Relaxed crystal structures

BaTa6O16 (Amm2), relaxed in r2SCANh:
{"group": "Amm2", "cell": {"a": 3.872, "b": 10.26, "c": 15.098}, "sites": [["Ba", "2a", 0, 0, -0.0001], ["Ta", "2b", 0.5, 0, 0.1944], ["Ta", "2b", 0.5, 0, 0.4075], ["Ta", "4e", 0.5, 0.1853, 0.5849], ["Ta", "4e", 0.5, 0.1858, 0.8333], ["O", "2a", 0, 0, 0.1855], ["O", "2a", 0, 0, 0.4029], ["O", "2b", 0.5, 0, 0.5427], ["O", "2b", 0.5, 0, 0.8775], ["O", "4d", 0, 0.1763, 0.8515], ["O", "4d", 0, 0.1912, 0.5809], ["O", "4e", 0.5, 0.1225, 0.2945], ["O", "4e", 0.5, 0.1269, 0.0953], ["O", "4e", 0.5, 0.1505, 0.7112], ["O", "4e", 0.5, 0.1982, 0.4473]]}

SnTa2O6 (C2/c), relaxed in r2SCANh:
{"group": "C2/c", "cell": {"a": 17.22, "b": 4.861, "c": 5.544, "beta": 91.33}, "sites": [["Sn", "4e", 0, 0.2283, 0.25], ["Ta", "8f", 0.3301, 0.2563, 0.3361], ["O", "8f", 0.4269, 0.4201, 0.4051], ["O", "8f", 0.3557, 0.0409, 0.0714], ["O", "8f", 0.2188, 0.0621, 0.3519]]}

Ti4Ta2O13 (C2/c), relaxed in r2SCANh:
{"group": "C2/c", "cell": {"a": 32.16, "b": 4.698, "c": 5.466, "beta": 92.18}, "sites": [["Ti", "8f", 0.2885, 0.2608, 0.6589], ["Ti", "8f", 0.3634, 0.2409, 0.9852], ["Ta", "8f", 0.4461, 0.256, 0.3011], ["O", "8f", 0.2655, 0.561, 0.8631], ["O", "8f", 0.3106, 0.9374, 0.4504], ["O", "8f", 0.3416, 0.5624, 0.1733], ["O", "8f", 0.3862, 0.9298, 0.7689], ["O", "8f", 0.4188, 0.5684, 0.4781], ["O", "8f", 0.4585, 0.9382, 0.0867], ["O", "4e", 0.5, 0.4104, 0.25]]}

BiTaO4 (C2/c), relaxed in r2SCANh:
{"group": "I2/c", "cell": {"a": 5.651, "b": 11.153, "c": 5.026, "beta": 97.03}, "sites": [["Bi", "4e", 0, 0.6451, 0.25], ["Ta", "4e", 0, 0.0904, 0.25], ["O", "8f", 0.2174, 0.0321, 0.008], ["O", "8f", 0.1478, 0.2084, 0.4925]]}

Ti7Ta4O24 (Pmmm), relaxed in r2SCANh:
{"group": "Pmmm", "cell": {"a": 6.528, "b": 6.553, "c": 9.028}, "sites": [["Ta", "2q", 0, 0, 0.3192], ["Ta", "2s", 0.5, 0, 0.1592], ["Ti", "1d", 0.5, 0, 0.5], ["Ti", "1f", 0.5, 0.5, 0], ["Ti", "2t", 0.5, 0.5, 0.3383], ["Ti", "2r", 0, 0.5, 0.1648], ["Ti", "1g", 0, 0.5, 0.5], ["O", "2i", 0.3081, 0, 0], ["O", "4w", 0.3086, 0, 0.3366], ["O", "4u", 0, 0.2152, 0.1871], ["O", "2n", 0, 0.1961, 0.5], ["O", "2k", 0.1986, 0.5, 0], ["O", "4x", 0.2023, 0.5, 0.3381], ["O", "4v", 0.5, 0.305, 0.1662], ["O", "2p", 0.5, 0.3027, 0.5]]}

Ti4Ta2O13 (C2/c), relaxed in r2SCANh:
{"group": "C2/c", "cell": {"a": 32.061, "b": 4.623, "c": 5.546, "beta": 96.07}, "sites": [["Ti", "8f", 0.2881, 0.2594, 0.7011], ["Ti", "8f", 0.3628, 0.2367, 0.3844], ["Ta", "8f", 0.4457, 0.2549, 0.7699], ["O", "8f", 0.2623, 0.5249, 0.8882], ["O", "8f", 0.313, 0.9814, 0.9182], ["O", "8f", 0.338, 0.5162, 0.1673], ["O", "8f", 0.3877, 0.9637, 0.2058], ["O", "8f", 0.4166, 0.5493, 0.955], ["O", "8f", 0.4597, 0.9539, 0.5489], ["O", "4e", 0.5, 0.4207, 0.75]]}

TaNbO5 (Cc), relaxed in r2SCANh:
{"group": "Cc", "cell": {"a": 12.777, "b": 4.866, "c": 5.54, "beta": 104.22}, "sites": [["Ta", "4a", 0.361, 0.2534, 0.734], ["Nb", "4a", 0.1415, 0.2426, 0.2503], ["O", "4a", 0.2971, 0.4309, 0.3714], ["O", "4a", 0.2073, 0.0715, 0.6263], ["O", "4a", 0.3917, 0.0538, 0.0231], ["O", "4a", 0.1119, 0.4441, 0.9711], ["O", "4a", 0.5023, 0.3953, 0.7496]]}

TaSbO4 (C2/c), relaxed in r2SCANh:
{"group": "I2/c", "cell": {"a": 5.766, "b": 11.176, "c": 4.963, "beta": 98.98}, "sites": [["Sb", "4e", 0, 0.6665, 0.25], ["Ta", "4e", 0, 0.0806, 0.25], ["O", "8f", 0.2053, 0.0322, -0.0041], ["O", "8f", 0.1405, 0.2111, 0.5071]]}

Pb2Ta2O7 (Fd-3m), relaxed in r2SCANh:
{"group": "Fd-3m", "origin": 2, "cell": {"a": 10.698}, "sites": [["Pb", "16d", 0.5, 0.5, 0.5], ["Ta", "16c", 0, 0, 0], ["O", "48f", 0.3098, 0.125, 0.125], ["O", "8b", 0.375, 0.375, 0.375]]}

Cu3Ta7O19 (P63/m), relaxed in r2SCANh:
{"group": "P6_3/m", "cell": {"a": 6.217, "c": 20.162}, "sites": [["Cu", "6g", 0.5, 0, 0], ["Ta", "2b", 0, 0, 0], ["Ta", "12i", 0.0295, 0.3352, 0.1566], ["O", "12i", 0.0296, 0.2768, 0.0564], ["O", "12i", 0.4193, 0.3342, 0.1542], ["O", "6h", 0.0747, 0.3623, 0.25], ["O", "4e", 0, 0, 0.1627], ["O", "4f", "1/3", "2/3", 0.1378]]}

Ti4Ta2O13 (Ima2), relaxed in r2SCANh:
{"group": "Ima2", "cell": {"a": 30.153, "b": 4.65, "c": 5.275}, "sites": [["Ti", "4a", 0, 0, 0], ["Ti", "8c", 0.0806, -0.0084, 0.6305], ["Ta", "8c", 0.1693, 0.0216, -0.0092], ["Ti", "4b", 0.25, -0.0059, 0.591], ["O", "8c", 0.0284, 0.7718, 0.7077], ["O", "8c", 0.0522, 0.2292, 0.932], ["O", "8c", 0.1104, 0.7102, 0.4375], ["O", "8c", 0.1308, 0.2595, 0.202], ["O", "8c", 0.1848, 0.6719, 0.1585], ["O", "8c", 0.209, 0.3086, 0.7987], ["O", "4b", 0.25, 0.6429, 0.4329]]}

Ti4Ta2O13 (C2/c), relaxed in r2SCANh:
{"group": "C2/c", "cell": {"a": 30.946, "b": 4.613, "c": 5.387, "beta": 99.06}, "sites": [["Ti", "8f", 0.1308, 0.2388, 0.2061], ["Ti", "8f", 0.2097, 0.259, 0.6403], ["Ta", "8f", 0.0435, 0.265, 0.4806], ["O", "4e", 0, 0.5501, 0.25], ["O", "8f", 0.0319, 0.0734, 0.147], ["O", "8f", 0.0802, 0.4972, 0.2264], ["O", "8f", 0.1028, 0.042, 0.4836], ["O", "8f", 0.1583, 0.4823, 0.5286], ["O", "8f", 0.1826, 0.0216, 0.3206], ["O", "8f", 0.2375, 0.4752, 0.3713]]}
